Relaxed structures from a DFT study of N on O's site in HfZrO4 (P21)

They can include metastable forms and reference structures, such as a clean host or a free molecule. Learned potentials proposed many of the starting structures, and made any amorphous part.

A periodic cell (Hf32NO127Zr32, charge +5), relaxed in r2SCAN:
192
Lattice="10.1016 -10.1551 -0.0009 -10.1016 -10.1551 0.0009 -10.097 0 -10.5312" pbc="T T T"
Hf -13.974 -15.253 -10.391
Hf -8.932 -15.196 -10.394
Hf -13.946 -10.164 -10.379
Hf -8.933 -10.152 -10.352
Hf -3.881 -10.14 -10.363
Hf -13.968 -5.09 -10.365
Hf -8.941 -5.073 -10.372
O -2.893 -6.939 -9.881
O -7.889 -11.959 -9.825
O -12.896 -11.945 -9.826
O -2.833 -11.935 -9.828
O -12.987 -6.903 -9.816
O -7.89 -6.835 -9.825
O -7.949 -17.089 -9.682
O -7.76 -1.546 -9.694
O -5.221 -3.83 -9.354
O -10.121 -19.053 -9.339
O -10.268 -13.937 -9.314
O -5.243 -13.937 -9.322
O -15.442 -8.941 -9.282
O -10.315 -8.875 -9.329
O -5.237 -8.879 -9.317
O -10.279 -3.788 -9.332
O -10.467 -16.424 -9.243
O -5.291 -16.514 -9.084
O -15.202 -11.519 -9.139
O -10.259 -11.407 -9.125
O -5.218 -11.407 -9.139
O -0.14 -11.412 -9.148
O -5.229 -6.35 -9.122
O -10.289 -6.335 -9.14
O -7.898 -4.264 -8.654
O -12.985 -14.582 -8.631
O -7.959 -14.607 -8.583
O -2.897 -14.514 -8.619
O -13.067 -9.472 -8.574
O -7.935 -9.433 -8.62
O -2.845 -9.436 -8.622
Zr -9.27 -17.594 -8.203
Zr -13.853 -12.791 -8.063
Zr -8.904 -12.668 -8.058
Zr -3.851 -12.646 -8.077
Zr -8.915 -7.606 -8.06
Zr -3.858 -7.597 -8.069
Zr -13.972 -7.623 -8.05
Zr -8.917 -2.531 -8.047
Zr -6.142 -15.064 -7.79
Zr -16.026 -10.373 -7.781
Zr -11.299 -15.142 -7.685
Zr -1.213 -10.201 -7.726
Zr -11.269 -10.142 -7.742
Zr -6.225 -10.138 -7.731
Zr -11.285 -5.069 -7.749
Zr -6.229 -5.073 -7.75
O -12.197 -12.023 -7.201
O -7.168 -12.025 -7.201
O -2.145 -11.987 -7.19
O -12.311 -6.89 -7.175
O -7.222 -6.875 -7.173
O -2.087 -6.919 -7.208
N -7.61 -18.932 -7.093
O -7.259 -17.693 -7.11
O -7.224 -1.671 -7.125
O -4.816 -13.917 -6.664
O -9.928 -8.87 -6.677
O -4.846 -8.874 -6.664
O 0.232 -8.896 -6.675
O -9.927 -3.807 -6.684
O -4.89 -3.802 -6.672
O -9.898 -13.934 -6.635
O -15.016 -8.892 -6.57
O -9.857 -16.462 -6.534
O -5 -16.453 -6.47
O -14.874 -11.448 -6.489
O -9.882 -11.397 -6.473
O -4.847 -11.4 -6.458
O -9.926 -6.34 -6.474
O -4.84 -6.338 -6.468
O 0.176 -11.443 -6.447
O -7.211 -14.55 -6.01
O -2.19 -14.499 -5.971
O -12.298 -9.425 -5.976
O -7.245 -9.403 -5.974
O -2.159 -9.416 -5.954
O 2.811 -9.322 -5.959
O -7.285 -4.279 -5.99
O -2.225 -4.31 -5.984
Hf -11.244 -12.665 -5.42
Hf -6.205 -12.678 -5.425
Hf -1.202 -12.737 -5.426
Hf -11.279 -7.612 -5.436
Hf -6.216 -7.611 -5.438
Hf -1.2 -7.6 -5.419
Hf -6.237 -2.562 -5.409
Hf -6.042 -17.655 -5.186
Hf -8.906 -15.193 -5.1
Hf -3.845 -15.204 -5.085
Hf -13.929 -10.151 -5.057
Hf -8.914 -10.14 -5.101
Hf -3.882 -10.14 -5.083
Hf -8.931 -5.085 -5.104
Hf -3.896 -5.074 -5.085
Hf 0.992 -10.256 -4.97
O -2.906 -17.06 -4.586
O -7.888 -11.96 -4.567
O -2.858 -11.954 -4.571
O -2.842 -6.871 -4.564
O 2.254 -6.866 -4.634
O -2.829 -1.772 -4.557
O 2.19 -11.932 -4.542
O -7.893 -6.865 -4.549
O -5.24 -13.956 -4.069
O -0.181 -13.957 -4.059
O -10.298 -8.886 -4.086
O -5.255 -8.874 -4.052
O -5.258 -3.805 -4.061
O -0.199 -3.81 -4.07
O -0.248 -8.889 -4.03
O 4.864 -8.881 -3.995
O -0.203 -16.5 -3.874
O -10.265 -11.429 -3.877
O 4.859 -11.413 -3.892
O -0.139 -6.351 -3.906
O -5.228 -6.341 -3.851
O -5.18 -16.459 -3.794
O -5.24 -11.409 -3.844
O -0.212 -11.434 -3.835
O -7.928 -14.514 -3.378
O -2.875 -14.514 -3.362
O 2.183 -9.427 -3.437
O -2.898 -4.37 -3.35
O -2.895 -19.587 -3.335
O 2.165 -14.527 -3.34
O -2.921 -9.451 -3.32
O -7.944 -9.447 -3.321
Zr -8.912 -12.708 -2.823
Zr -3.863 -12.677 -2.797
Zr 1.207 -12.712 -2.772
Zr -8.924 -7.604 -2.813
Zr -3.883 -7.61 -2.779
Zr 1.18 -7.613 -2.79
Zr -3.879 -2.539 -2.801
Zr -3.842 -17.764 -2.733
Zr -1.161 -15.203 -2.473
Zr -11.306 -10.177 -2.518
Zr -6.24 -10.14 -2.453
Zr -6.233 -5.078 -2.452
Zr -1.185 -5.084 -2.492
Zr -6.245 -15.19 -2.432
Zr 3.867 -10.155 -2.439
Zr -1.222 -10.133 -2.421
O -2.142 -17.045 -1.935
O -2.167 -11.971 -1.909
O 2.902 -11.983 -1.918
O -7.27 -11.932 -1.854
O -7.237 -6.893 -1.858
O -2.158 -6.916 -1.924
O 2.888 -6.895 -1.943
O -2.171 -1.853 -1.931
O -9.958 -8.915 -1.454
O 0.201 -13.969 -1.388
O -4.875 -13.949 -1.406
O -4.901 -8.875 -1.358
O 0.185 -8.875 -1.398
O 5.235 -8.883 -1.379
O -4.871 -3.806 -1.39
O 0.169 -3.824 -1.421
O -4.877 -16.497 -1.194
O 0.216 -16.515 -1.21
O -9.939 -11.474 -1.24
O -4.878 -11.42 -1.179
O 0.201 -11.422 -1.201
O 5.25 -11.409 -1.211
O -4.866 -6.347 -1.179
O 0.198 -6.345 -1.216
O -2.193 -14.493 -0.71
O 2.848 -14.484 -0.68
O -2.202 -9.4 -0.679
O 2.833 -9.401 -0.729
O 7.909 -9.424 -0.714
O -2.205 -4.368 -0.702
O 2.818 -4.279 -0.72
O -7.312 -9.363 -0.605
Hf -1.227 -17.785 -0.251
Hf -6.221 -12.702 -0.163
Hf -1.154 -12.69 -0.169
Hf 3.881 -12.668 -0.178
Hf -6.248 -7.608 -0.158
Hf -1.169 -7.592 -0.166
Hf 3.869 -7.615 -0.151
Hf -1.219 -2.586 -0.184
Hf -9.002 -10.25 -0.008

A periodic cell (Hf32NO127Zr32, charge +5), relaxed in r2SCAN:
192
Lattice="10.1016 -10.1551 -0.0009 -10.1016 -10.1551 0.0009 -10.097 0 -10.5312" pbc="T T T"
Hf -13.96 -15.226 -10.38
Hf -9.013 -15.07 -10.425
Hf -19.327 -10.423 -10.435
Hf -13.923 -10.203 -10.354
Hf -3.877 -10.154 -10.387
Hf -8.916 -10.149 -10.372
Hf -8.92 -5.084 -10.387
Hf -13.96 -5.002 -10.333
O -12.991 -6.89 -9.852
O -12.946 -11.954 -9.842
O -7.917 -11.976 -9.846
O -2.895 -11.987 -9.848
O -7.856 -6.832 -9.819
O -2.735 -6.831 -9.813
O -7.865 -1.597 -9.717
O -7.67 -17.731 -9.591
N -17.664 -8.853 -9.623
O -5.207 -8.866 -9.354
O -5.231 -3.806 -9.353
O -10.341 -13.938 -9.343
O -5.245 -13.922 -9.315
O -15.354 -8.887 -9.328
O -10.293 -8.881 -9.339
O -10.27 -3.817 -9.348
O -5.265 -16.458 -9.21
O -0.265 -11.481 -9.154
O 0.01 -8.933 -9.225
O -10.04 -16.501 -9.107
O -15.304 -11.446 -9.129
O -10.273 -11.414 -9.128
O -5.236 -11.39 -9.141
O -10.277 -6.349 -9.134
O -5.179 -6.34 -9.145
O -7.948 -14.573 -8.675
O -12.987 -14.527 -8.621
O -2.861 -14.502 -8.634
O -13.01 -9.453 -8.599
O -7.924 -9.43 -8.635
O -2.847 -9.435 -8.644
O -7.902 -4.309 -8.642
Zr -13.926 -12.728 -8.064
Zr -8.909 -12.679 -8.059
Zr -3.884 -12.659 -8.063
Zr -13.928 -7.598 -8.06
Zr -8.906 -7.608 -8.074
Zr -3.844 -7.603 -8.074
Zr -8.909 -2.569 -8.035
Zr -6.221 -5.08 -7.756
Zr -9.016 -17.684 -7.745
Zr -11.3 -15.223 -7.74
Zr -6.232 -15.156 -7.735
Zr -16.168 -10.243 -7.656
Zr -1.225 -10.164 -7.701
Zr -11.259 -10.137 -7.73
Zr -6.23 -10.127 -7.746
Zr -11.263 -5.078 -7.733
O -7.239 -16.954 -7.187
O -12.244 -11.979 -7.2
O -7.205 -11.979 -7.196
O -2.166 -11.968 -7.182
O -12.246 -6.916 -7.194
O -7.204 -6.891 -7.174
O -2.09 -6.936 -7.209
O -7.203 -1.787 -7.167
O -9.916 -13.974 -6.698
O -4.847 -13.954 -6.671
O -9.897 -8.883 -6.666
O -4.85 -8.879 -6.701
O -9.912 -3.815 -6.671
O -4.876 -3.795 -6.675
O -14.95 -8.887 -6.647
O 0.133 -8.889 -6.607
O -4.86 -16.496 -6.51
O -14.942 -11.407 -6.47
O -9.88 -11.419 -6.452
O -4.857 -11.418 -6.479
O 0.212 -11.423 -6.496
O -9.893 -6.346 -6.456
O -4.824 -6.338 -6.487
O -9.94 -16.478 -6.396
O 2.694 -9.293 -6.305
O -2.187 -14.496 -5.978
O -7.259 -14.435 -6.004
O -12.275 -9.407 -5.956
O -7.24 -9.402 -5.952
O -2.203 -9.407 -5.97
O -7.264 -4.318 -5.982
O -2.208 -4.328 -6.008
Hf -6.203 -17.743 -5.451
Hf -11.268 -12.693 -5.451
Hf -6.212 -12.695 -5.456
Hf -6.205 -7.606 -5.452
Hf -1.164 -12.707 -5.439
Hf -11.247 -7.621 -5.428
Hf -1.199 -7.624 -5.381
Hf -6.239 -2.56 -5.429
Hf -8.895 -15.199 -5.08
Hf -3.863 -15.233 -5.119
Hf -8.906 -10.15 -5.086
Hf -3.852 -10.176 -5.137
Hf 1.171 -10.159 -5.097
Hf -13.938 -10.139 -5.072
Hf -8.922 -5.083 -5.089
Hf -3.892 -5.05 -5.114
O -2.828 -17.027 -4.566
O -2.836 -11.977 -4.573
O 2.218 -11.915 -4.575
O 2.222 -6.853 -4.589
O -2.852 -6.844 -4.588
O -2.827 -1.774 -4.572
O -7.822 -11.891 -4.501
O -7.858 -6.856 -4.497
O -5.227 -13.965 -4.081
O -0.189 -13.962 -4.063
O -5.205 -8.906 -4.117
O -0.184 -8.886 -4.056
O 4.851 -8.873 -4.095
O -5.26 -3.809 -4.07
O -0.176 -3.803 -4.094
O -10.253 -8.876 -4.042
O -5.226 -16.497 -3.895
O -5.188 -11.456 -3.881
O -10.247 -11.428 -3.852
O -0.171 -11.407 -3.891
O 4.878 -11.418 -3.883
O -5.24 -6.353 -3.881
O -0.149 -6.351 -3.863
O -0.154 -16.505 -3.841
O 2.217 -9.408 -3.453
O -7.903 -14.481 -3.374
O -2.88 -9.449 -3.373
O -2.889 -4.366 -3.372
O -2.892 -19.586 -3.333
O -2.887 -14.559 -3.345
O 2.17 -14.499 -3.347
O -7.876 -9.393 -3.257
Zr -3.802 -7.613 -2.891
Zr -3.855 -17.736 -2.81
Zr -8.912 -12.719 -2.805
Zr -3.814 -12.728 -2.802
Zr 1.188 -12.658 -2.819
Zr -8.887 -7.599 -2.79
Zr 1.21 -7.61 -2.795
Zr -3.883 -2.532 -2.816
Zr -6.159 -10.241 -2.623
Zr -6.208 -15.219 -2.481
Zr -1.187 -15.246 -2.474
Zr -11.313 -10.167 -2.51
Zr -1.164 -10.131 -2.476
Zr 3.887 -10.14 -2.479
Zr -1.179 -5.104 -2.515
Zr -6.233 -5.035 -2.501
O -2.101 -6.973 -1.975
O -2.098 -17.11 -1.901
O -2.155 -11.963 -1.929
O 2.89 -11.977 -1.933
O 2.902 -6.862 -1.922
O -2.217 -1.829 -1.929
O -7.335 -11.787 -1.795
O -7.168 -6.902 -1.749
O -4.888 -13.938 -1.404
O 0.182 -13.945 -1.406
O -9.855 -8.96 -1.386
O -4.941 -8.887 -1.432
O 0.196 -8.889 -1.408
O 5.267 -8.875 -1.421
O -4.89 -3.786 -1.4
O 0.157 -3.85 -1.444
O -4.659 -6.269 -1.322
O -4.825 -16.488 -1.22
O -4.883 -11.41 -1.214
O 0.2 -11.413 -1.219
O 5.232 -11.405 -1.212
O 0.21 -6.361 -1.2
O 0.061 -1.396 -1.243
O 0.261 -16.522 -1.143
O -2.2 -14.467 -0.729
O 2.856 -14.526 -0.696
O 7.988 -9.452 -0.661
O -2.214 -9.416 -0.713
O 2.848 -9.386 -0.739
O -2.212 -4.392 -0.739
O 2.803 -4.224 -0.747
O -7.347 -9.276 -0.298
Hf -5.842 -7.469 -0.317
Hf -1.135 -17.81 -0.156
Hf -6.224 -12.68 -0.161
Hf -1.176 -12.654 -0.191
Hf 3.872 -12.672 -0.179
Hf -1.163 -7.614 -0.181
Hf 3.89 -7.611 -0.18
Hf -1.288 -2.655 -0.187

A periodic cell (Hf16NO63Zr16, charge +5), relaxed in r2SCAN:
96
Lattice="-0.0046 0 10.5321 10.0993 0 5.2652 -0.0023 10.1551 5.266" pbc="T T T"
Zr 1.083 2.73 2.584
O 2.881 3.256 3.357
O 0.225 1.282 3.869
O 0.181 6.33 3.867
O 5.408 1.278 3.966
O 0.181 3.85 4.073
O 2.85 0.786 4.411
O 8.205 0.566 4.72
Hf 3.903 2.562 5.122
Hf 1.191 0.025 5.448
Hf 1.177 5.138 5.439
Hf 6.336 0 5.465
O 7.222 3.216 5.99
O 2.253 3.386 5.998
O 2.156 8.892 6.016
O 4.875 1.246 6.449
O 4.882 6.301 6.42
O 9.984 1.359 6.599
O 4.877 3.774 6.699
O 2.214 5.971 7.117
O 7.184 0.668 7.242
O 2.204 0.784 7.203
O 7.214 5.79 7.158
Zr 1.185 2.607 7.69
Zr 6.238 7.564 7.698
Zr 6.208 2.511 7.781
Zr 1.107 7.585 7.876
Zr 3.845 5.069 8.031
Zr 8.891 5.109 8.049
Zr 8.893 0.019 8.156
Zr 4.108 10.133 8.23
O 7.946 3.235 8.596
O 7.893 8.291 8.568
O 2.86 8.411 8.586
O 2.846 3.259 8.704
O 0.16 1.314 9.024
O 5.196 6.333 9.091
O 4.935 1.231 9.194
O 0.159 6.348 9.151
O 0.185 3.829 9.327
O 5.26 3.807 9.335
O 5.289 8.874 9.313
O 0.193 8.904 9.377
O 7.828 0.793 9.832
O 7.875 5.788 9.81
O 2.803 5.858 9.789
Hf 8.848 7.515 10.327
Hf 3.868 7.583 10.336
Hf 8.894 2.573 10.375
Hf 3.911 2.683 10.443
Hf 0.501 0.036 10.511
O 2.6 0.688 10.607
Hf 6.175 0.017 10.692
Hf 1.165 5.075 10.7
Hf 6.199 5.095 10.693
O 7.249 8.312 11.218
O 2.174 3.267 11.315
O 7.229 3.284 11.256
O 2.303 8.447 11.322
O 9.899 1.276 11.694
O 4.839 6.359 11.72
O 4.8 1.309 11.822
O 9.915 6.381 11.755
O 4.852 3.845 11.916
O 9.912 3.842 11.911
O 4.93 8.873 11.871
O 9.876 8.895 11.925
O 2.156 5.803 12.435
O 7.202 5.765 12.44
O 7.133 0.71 12.477
Zr 6.224 2.594 13.005
Zr 1.188 7.603 12.991
Zr 6.304 7.61 12.967
Zr 3.911 10.058 13.148
Zr 3.837 5.079 13.311
Zr 8.896 5.075 13.326
O 7.928 3.225 13.919
O 7.99 8.308 13.873
O 2.817 8.47 14.05
O 5.246 6.341 14.37
O 0.074 8.791 14.506
O 5.308 8.878 14.508
O 5.211 3.818 14.59
O 2.821 5.921 15.041
O 7.893 5.803 15.1
Hf 4.058 7.517 15.505
Hf 8.906 2.626 15.639
Hf 8.895 7.609 15.658
Hf 6.249 5.015 15.968
O 7.24 8.423 16.494
N 2.795 9.975 16.818
O 9.919 6.374 17.001
O 4.821 8.858 17.112
O 9.872 3.863 17.185
O 9.953 8.892 17.183
Zr 8.835 10.121 18.449

A periodic cell (Hf32NO127Zr32, charge +5), relaxed in r2SCAN:
192
Lattice="10.1016 -10.1551 -0.0009 -10.1016 -10.1551 0.0009 -10.097 0 -10.5312" pbc="T T T"
O -17.579 -9.485 -10.482
Hf -13.924 -15.282 -10.37
Hf -8.915 -15.2 -10.357
Hf -13.954 -10.154 -10.355
Hf -8.908 -10.142 -10.358
Hf -8.913 -5.071 -10.381
Hf -3.841 -10.166 -10.345
Hf -13.981 -5.053 -10.34
O -7.913 -17.07 -9.75
O -2.869 -12 -9.831
O -12.949 -11.947 -9.848
O -7.876 -11.94 -9.819
O -18.025 -11.431 -9.79
O -12.942 -6.874 -9.807
O -2.844 -6.911 -9.827
O -7.84 -6.801 -9.807
N -17.385 -10.342 -9.526
O -5.175 -3.84 -9.369
O -10.277 -13.926 -9.319
O -5.243 -13.938 -9.309
O -10.294 -8.868 -9.333
O -5.213 -8.88 -9.317
O -10.257 -3.785 -9.318
O -15.347 -11.466 -9.207
O -15.372 -8.856 -9.244
O -0.084 -8.796 -9.197
O -5.218 -16.463 -9.124
O -10.316 -16.433 -9.13
O -10.264 -11.398 -9.125
O -5.2 -11.396 -9.131
O -0.215 -11.425 -9.136
O -5.192 -6.351 -9.111
O -10.25 -6.322 -9.134
O -7.856 -4.19 -8.694
O -12.972 -14.537 -8.616
O -7.956 -14.543 -8.587
O -2.87 -14.516 -8.617
O -13.021 -9.477 -8.587
O -2.859 -9.455 -8.593
O -7.916 -9.415 -8.619
Zr -13.895 -12.739 -8.078
Zr -8.905 -12.664 -8.058
Zr -8.904 -7.599 -8.06
Zr -9.006 -17.56 -7.951
Zr -3.86 -12.673 -8.048
Zr -13.926 -7.587 -8.049
Zr -3.852 -7.608 -8.031
Zr -8.965 -2.593 -7.933
Zr -6.219 -5.072 -7.754
Zr -11.287 -15.162 -7.699
Zr -6.229 -15.187 -7.716
Zr -11.258 -10.133 -7.724
Zr -6.221 -10.138 -7.737
Zr -11.291 -5.091 -7.735
Zr -16.088 -10.191 -7.591
Zr -1.204 -10.13 -7.644
O -7.208 -17.048 -7.184
O -12.217 -12.013 -7.203
O -7.193 -11.975 -7.168
O -2.137 -11.967 -7.171
O -12.23 -6.918 -7.177
O -7.206 -6.87 -7.169
O -2.129 -6.896 -7.169
O -7.212 -1.763 -7.243
O -4.847 -13.956 -6.663
O -9.892 -8.871 -6.671
O -4.848 -8.879 -6.661
O 0.242 -8.85 -6.657
O -9.922 -3.811 -6.651
O -4.88 -3.802 -6.698
O -9.902 -13.934 -6.647
O -14.868 -8.863 -6.572
O -4.855 -16.492 -6.478
O -9.909 -16.44 -6.451
O -14.894 -11.428 -6.478
O -4.832 -11.415 -6.471
O 0.205 -11.413 -6.451
O -9.888 -6.332 -6.456
O -4.844 -6.337 -6.454
O -9.874 -11.399 -6.447
O 2.836 -9.388 -6.167
O -7.238 -14.469 -5.963
O -2.184 -14.488 -5.967
O -7.291 -4.288 -6.013
O -2.211 -4.31 -5.957
O -12.252 -9.436 -5.933
O -7.233 -9.395 -5.939
O -2.17 -9.392 -5.934
Hf -6.207 -17.746 -5.432
Hf -11.252 -12.678 -5.428
Hf -6.193 -12.698 -5.449
Hf -1.163 -12.694 -5.411
Hf -11.247 -7.615 -5.425
Hf -6.203 -7.603 -5.436
Hf -1.173 -7.589 -5.396
Hf -6.229 -2.562 -5.441
Hf -8.902 -15.199 -5.076
Hf -3.855 -15.236 -5.107
Hf -8.898 -10.145 -5.09
Hf -3.862 -10.141 -5.116
Hf 1.195 -10.141 -5.086
Hf -8.916 -5.08 -5.077
Hf -3.872 -5.087 -5.08
Hf -13.936 -10.132 -5.046
O -2.839 -17.046 -4.557
O -2.818 -11.937 -4.569
O 2.22 -11.943 -4.591
O 2.221 -6.853 -4.566
O -7.807 -11.9 -4.467
O -7.867 -6.853 -4.533
O -2.852 -6.89 -4.527
O -2.797 -1.741 -4.535
O -5.216 -13.963 -4.068
O -0.174 -13.953 -4.054
O -10.258 -8.889 -4.075
O -5.228 -8.896 -4.079
O -0.19 -8.881 -4.06
O -5.259 -3.819 -4.084
O -0.173 -3.793 -4.056
O 4.842 -8.87 -4.039
O -5.229 -16.494 -3.887
O -0.176 -16.494 -3.859
O -10.232 -11.435 -3.865
O -5.184 -11.445 -3.902
O -0.149 -11.405 -3.867
O 4.879 -11.42 -3.887
O -0.158 -6.343 -3.872
O -5.223 -6.367 -3.828
O -7.915 -14.493 -3.351
O 2.206 -9.43 -3.403
O -2.912 -19.575 -3.296
O -2.863 -14.542 -3.348
O 2.176 -14.531 -3.334
O -2.927 -9.477 -3.31
O -2.891 -4.37 -3.346
O -7.91 -9.427 -3.222
Zr -3.883 -17.724 -2.799
Zr -8.896 -12.715 -2.792
Zr -3.77 -12.698 -2.84
Zr 1.207 -12.67 -2.792
Zr -8.886 -7.562 -2.82
Zr -3.868 -7.641 -2.771
Zr 1.201 -7.619 -2.792
Zr -3.898 -2.545 -2.809
Zr -11.344 -10.206 -2.588
Zr -6.169 -10.243 -2.613
Zr -6.228 -15.257 -2.501
Zr -1.148 -15.209 -2.46
Zr -1.164 -10.146 -2.473
Zr -6.233 -5.083 -2.456
Zr -1.182 -5.101 -2.497
Zr 3.904 -10.139 -2.45
O -2.158 -17.077 -1.881
O -2.095 -12.009 -1.936
O 2.913 -11.979 -1.926
O -2.151 -6.928 -1.931
O 2.907 -6.898 -1.92
O -2.21 -1.855 -1.931
O -7.214 -6.947 -1.813
O -7.26 -11.856 -1.736
O -9.943 -8.847 -1.483
O -4.829 -13.975 -1.428
O 0.213 -13.948 -1.389
O 0.181 -8.889 -1.402
O 5.326 -8.886 -1.366
O -4.867 -3.815 -1.398
O 0.182 -3.848 -1.411
O -4.774 -11.442 -1.279
O -5.14 -8.924 -1.326
O 0.086 -1.382 -1.275
O -4.856 -16.491 -1.207
O 0.213 -16.486 -1.188
O 0.219 -11.408 -1.197
O 5.254 -11.414 -1.198
O -4.813 -6.351 -1.179
O 0.213 -6.357 -1.203
O 2.848 -4.251 -0.751
O -2.17 -14.504 -0.693
O 2.878 -14.514 -0.675
O -2.256 -9.377 -0.722
O 2.866 -9.386 -0.721
O -2.199 -4.396 -0.709
O 8.178 -9.58 -0.556
Hf -6.015 -12.809 -0.285
Hf -1.182 -17.686 -0.172
Hf -1.136 -12.68 -0.166
Hf 3.89 -12.68 -0.165
Hf -1.162 -7.604 -0.174
Hf -1.277 -2.658 -0.19
Hf 3.9 -7.619 -0.149
Hf -6.158 -7.471 -0.067
Hf -9.585 -10.134 -0.007

A periodic cell (Hf32NO127Zr32, charge +4, atomic moments summing to 0.8 μB), relaxed in r2SCAN:
192
Lattice="10.1016 -10.1551 -0.0009 -10.1016 -10.1551 0.0009 -10.097 0 -10.5312" pbc="T T T"
Hf -13.941 -15.266 -10.369
Hf -8.926 -15.222 -10.364
Hf -13.931 -10.152 -10.359
Hf -8.916 -10.151 -10.36
Hf -3.861 -10.151 -10.359
Hf -13.995 -5.056 -10.371
Hf -8.906 -5.102 -10.385
O -7.916 -17.072 -9.769
O -12.926 -11.955 -9.846
O -2.854 -11.969 -9.828
O -7.887 -11.947 -9.829
O -12.921 -6.857 -9.815
O -2.839 -6.884 -9.83
O -7.863 -6.841 -9.819
O -7.81 -1.657 -9.787
O -10.056 -19.014 -9.302
O -10.287 -13.946 -9.337
O -5.255 -13.937 -9.327
O -15.383 -8.852 -9.251
O -10.291 -8.881 -9.331
O -5.212 -8.877 -9.323
O -10.356 -3.836 -9.334
O -5.221 -3.824 -9.342
O -0.166 -11.433 -9.203
O -10.32 -16.468 -9.121
O -5.236 -16.475 -9.148
O -15.281 -11.435 -9.121
O -10.27 -11.413 -9.127
O -5.214 -11.404 -9.12
O -10.259 -6.349 -9.126
O -5.212 -6.344 -9.118
N -7.641 -0.83 -8.727
O -7.964 -14.551 -8.596
O -2.932 -14.556 -8.598
O -12.991 -14.531 -8.613
O -13.031 -9.451 -8.585
O -7.916 -9.423 -8.621
O -2.822 -9.418 -8.625
O -7.954 -4.29 -8.645
Zr -13.911 -12.727 -8.08
Zr -8.906 -12.677 -8.061
Zr -3.877 -12.68 -8.054
Zr -8.908 -7.61 -8.052
Zr -3.854 -7.601 -8.051
Zr -13.944 -7.539 -8.094
Zr -8.989 -17.593 -7.985
Zr -9.201 -2.726 -8.028
Zr -11.29 -15.182 -7.717
Zr -6.232 -15.196 -7.733
Zr -1.175 -10.165 -7.727
Zr -11.268 -10.139 -7.727
Zr -6.222 -10.14 -7.73
Zr -11.372 -5.163 -7.733
Zr -6.235 -5.068 -7.749
Zr -15.977 -10.049 -7.627
O -7.401 -1.565 -7.61
O -7.194 -17.069 -7.199
O -12.263 -11.98 -7.179
O -7.197 -11.973 -7.179
O -2.114 -12.008 -7.212
O -12.251 -6.957 -7.163
O -2.143 -6.893 -7.175
O -7.223 -6.844 -7.156
O -9.917 -13.947 -6.659
O -4.873 -13.943 -6.663
O -9.902 -8.887 -6.67
O -4.848 -8.869 -6.655
O 0.236 -8.889 -6.709
O -10.021 -3.884 -6.658
O -4.895 -3.784 -6.667
O -14.796 -8.816 -6.56
O -9.906 -16.471 -6.462
O -4.863 -16.474 -6.478
O 0.209 -11.467 -6.479
O -9.891 -11.415 -6.468
O -4.832 -11.408 -6.458
O -4.859 -6.322 -6.463
O -9.909 -6.363 -6.444
O -4.922 -1.265 -6.44
O 2.864 -9.389 -6.198
O -7.333 -4.17 -6.052
O -7.248 -14.479 -5.965
O -2.234 -14.495 -5.967
O -7.24 -9.387 -5.957
O -2.169 -9.431 -5.972
O -2.207 -4.315 -5.97
O -12.242 -9.465 -5.919
Hf -6.206 -17.735 -5.423
Hf -11.253 -12.678 -5.429
Hf -6.206 -12.683 -5.435
Hf -1.202 -12.704 -5.411
Hf -11.259 -7.633 -5.406
Hf -6.202 -7.609 -5.424
Hf -1.179 -7.627 -5.424
Hf -6.137 -2.619 -5.304
Hf -8.914 -15.207 -5.084
Hf -3.885 -15.226 -5.089
Hf -8.906 -10.155 -5.1
Hf -3.879 -10.13 -5.088
Hf 1.205 -10.149 -5.13
Hf -8.92 -5.089 -5.093
Hf -3.834 -5.113 -5.085
Hf -13.916 -10.154 -5.025
O 2.266 -11.911 -4.682
O -2.844 -17.034 -4.552
O -2.847 -11.935 -4.574
O -2.842 -6.895 -4.558
O 2.214 -6.864 -4.584
O -7.876 -11.944 -4.536
O -7.868 -6.837 -4.54
O -2.836 -1.799 -4.547
O -5.239 -13.952 -4.055
O -0.171 -13.96 -4.081
O -10.267 -8.881 -4.062
O -0.171 -8.89 -4.092
O 4.843 -8.892 -4.061
O -0.186 -3.799 -4.059
O -5.242 -8.876 -4.042
O -5.218 -3.838 -4.042
O -5.239 -16.498 -3.871
O -0.166 -16.495 -3.852
O -10.27 -11.424 -3.872
O -0.134 -11.415 -3.892
O -0.17 -6.349 -3.87
O -5.228 -11.406 -3.849
O 4.91 -11.447 -3.827
O -5.214 -6.351 -3.845
O 2.209 -14.488 -3.388
O 2.206 -9.435 -3.433
O -2.897 -19.583 -3.32
O -7.937 -14.523 -3.342
O -2.877 -14.516 -3.348
O -7.93 -9.442 -3.302
O -2.882 -9.447 -3.337
O -2.877 -4.384 -3.339
Zr -3.876 -17.738 -2.792
Zr -8.9 -12.698 -2.813
Zr -3.826 -12.673 -2.825
Zr 1.199 -12.682 -2.814
Zr -8.9 -7.585 -2.812
Zr -3.864 -7.62 -2.768
Zr 1.198 -7.618 -2.817
Zr -3.844 -2.553 -2.76
Zr -6.238 -15.236 -2.475
Zr -1.177 -15.221 -2.462
Zr -11.298 -10.152 -2.519
Zr -6.224 -10.151 -2.453
Zr -1.157 -10.152 -2.484
Zr 3.886 -10.141 -2.461
Zr -1.167 -5.082 -2.469
Zr -6.233 -5.089 -2.443
O 2.905 -11.988 -1.954
O -2.154 -17.068 -1.896
O -2.117 -11.994 -1.947
O -7.212 -6.905 -1.881
O -2.149 -6.91 -1.916
O 2.897 -6.901 -1.924
O -2.155 -1.818 -1.928
O -7.223 -11.957 -1.828
O -4.837 -13.961 -1.41
O 0.207 -13.959 -1.421
O -9.942 -8.875 -1.445
O 0.196 -8.885 -1.42
O 5.266 -8.882 -1.393
O -4.877 -3.813 -1.396
O 0.19 -3.807 -1.391
O -9.914 -11.438 -1.254
O -4.901 -8.89 -1.35
O -4.856 -16.493 -1.204
O 0.203 -16.509 -1.184
O -4.794 -11.425 -1.221
O 0.222 -11.418 -1.212
O 5.256 -11.42 -1.187
O 0.21 -6.351 -1.207
O -4.847 -6.348 -1.192
O -2.18 -14.496 -0.697
O 2.85 -14.501 -0.694
O -2.188 -9.416 -0.701
O 2.855 -9.405 -0.725
O 7.973 -9.448 -0.665
O -2.218 -4.322 -0.712
O 2.86 -4.292 -0.707
O -7.295 -9.402 -0.564
Hf -1.183 -17.761 -0.169
Hf -6.054 -12.753 -0.248
Hf -1.143 -12.684 -0.182
Hf 3.876 -12.679 -0.169
Hf -1.15 -7.619 -0.18
Hf 3.89 -7.623 -0.163
Hf -1.224 -2.549 -0.203
Hf -6.237 -7.582 -0.147
Hf -9.077 -10.099 -0.041
